Relaxed crystal structures

Na8BaO5 (P-3m1), relaxed in r2SCAN:
{"group": "P-3m1", "cell": {"a": 3.897, "c": 15.873}, "sites": [["Ba", "1a", 0, 0, 0], ["O", "2d", "1/3", "2/3", 0.0995], ["O", "2d", "1/3", "2/3", 0.6996], ["O", "1b", 0, 0, 0.5], ["Na", "2d", "1/3", "2/3", 0.8485], ["Na", "2d", "1/3", "2/3", 0.2501], ["Na", "2c", 0, 0, 0.3503], ["Na", "2d", "1/3", "2/3", 0.5498]]}

Na5Ba2LaO6 (Cm), relaxed in r2SCAN:
{"group": "Cm", "cell": {"a": 6.705, "b": 11.727, "c": 6.152, "beta": 90.6}, "sites": [["La", "2a", 0, 0, 0], ["Ba", "4b", 0.0063, 0.3344, -0.0205], ["O", "2a", 0.2927, 0, 0.2142], ["O", "4b", 0.8653, 0.1655, 0.2087], ["O", "2a", 0.6867, 0, 0.7696], ["O", "4b", 0.1546, 0.1502, 0.7452], ["Na", "2a", 0.3586, 0, 0.5876], ["Na", "4b", 0.8373, 0.1315, 0.5668], ["Na", "4b", 0.1848, 0.1733, 0.3687]]}

Na4BaO3 (R3), relaxed in r2SCAN:
{"group": "R3", "cell": {"a": 6.691, "c": 19.143}, "sites": [["Na", "3a", 0, 0, 0], ["Na", "3a", 0, 0, 0.146], ["Na", "9b", 0.0134, 0.6979, 0.4356], ["Na", "9b", 0.0492, 0.3638, 0.5297], ["Ba", "3a", 0, 0, 0.3118], ["Ba", "3a", 0, 0, 0.648], ["O", "9b", 0.0187, 0.6451, 0.8921], ["O", "9b", 0.0259, 0.3463, 0.7342]]}

Na4BaO3 (P-6m2), relaxed in PBEsol:
{"group": "P-6m2", "cell": {"a": 3.84, "c": 19.765}, "sites": [["O", "1e", "2/3", "1/3", 0], ["Ba", "2g", 0, 0, 0.0831], ["O", "2h", "1/3", "2/3", 0.163], ["O", "2i", "2/3", "1/3", 0.3273], ["O", "1b", 0, 0, 0.5], ["Na", "2i", "2/3", "1/3", 0.2057], ["Na", "2h", "1/3", "2/3", 0.2861], ["Na", "2g", 0, 0, 0.371], ["Na", "2i", "2/3", "1/3", 0.445]]}

Na4BaO3 (P3m1), relaxed in PBEsol:
{"group": "P3m1", "cell": {"a": 3.847, "c": 19.536}, "sites": [["O", "1c", "2/3", "1/3", 0], ["Ba", "1a", 0, 0, 0.0836], ["O", "1b", "1/3", "2/3", 0.1646], ["Na", "1c", "2/3", "1/3", 0.2074], ["Na", "1b", "1/3", "2/3", 0.2887], ["O", "1c", "2/3", "1/3", 0.3308], ["Na", "1a", 0, 0, 0.3719], ["Na", "1c", "2/3", "1/3", 0.4542], ["O", "1a", 0, 0, 0.4957], ["Na", "1b", "1/3", "2/3", 0.535], ["Na", "1a", 0, 0, 0.6243], ["O", "1c", "2/3", "1/3", 0.6681], ["Na", "1b", "1/3", "2/3", 0.7108], ["Na", "1c", "2/3", "1/3", 0.7915], ["O", "1b", "1/3", "2/3", 0.8352], ["Ba", "1a", 0, 0, 0.9155]]}

Na4BaO3 (C2/m), relaxed in PBEsol:
{"group": "C2/m", "cell": {"a": 15.044, "b": 3.847, "c": 9.377, "beta": 109.51}, "sites": [["Na", "4i", 0.0628, 0, 0.2335], ["Na", "4i", 0.2523, 0, 0.3915], ["Na", "4i", 0.395, 0, 0.9414], ["Na", "4i", 0.4335, 0, 0.5593], ["Ba", "4i", 0.1617, 0, 0.8152], ["O", "4i", 0.1472, 0, 0.5216], ["O", "4i", 0.1988, 0, 0.1298], ["O", "4i", 0.4741, 0, 0.1941]]}

Na4BaO3 (C2/m), relaxed in r2SCAN:
{"group": "C2/m", "cell": {"a": 14.982, "b": 3.857, "c": 9.384, "beta": 109.21}, "sites": [["Na", "4i", 0.0659, 0, 0.2364], ["Na", "4i", 0.254, 0, 0.3932], ["Na", "4i", 0.3974, 0, 0.9388], ["Na", "4i", 0.4345, 0, 0.5612], ["Ba", "4i", 0.1607, 0, 0.8169], ["O", "4i", 0.1461, 0, 0.519], ["O", "4i", 0.1972, 0, 0.1317], ["O", "4i", 0.4767, 0, 0.1923]]}

Na4BaO3 (C2/m), relaxed in r2SCAN:
{"group": "C2/m", "cell": {"a": 19.149, "b": 3.868, "c": 10.211, "beta": 136.63}, "sites": [["Ba", "4i", 0.6435, 0, -0.0576], ["O", "4i", 0.1434, 0, 0.1378], ["O", "4i", 0.5617, 0, 0.332], ["O", "4i", 0.8547, 0, 0.2425], ["Na", "4i", 0.0362, 0, 0.4307], ["Na", "4i", 0.6691, 0, 0.2972], ["Na", "4i", 0.3188, 0, 0.3346], ["Na", "4i", 0.0319, 0, 0.1643]]}
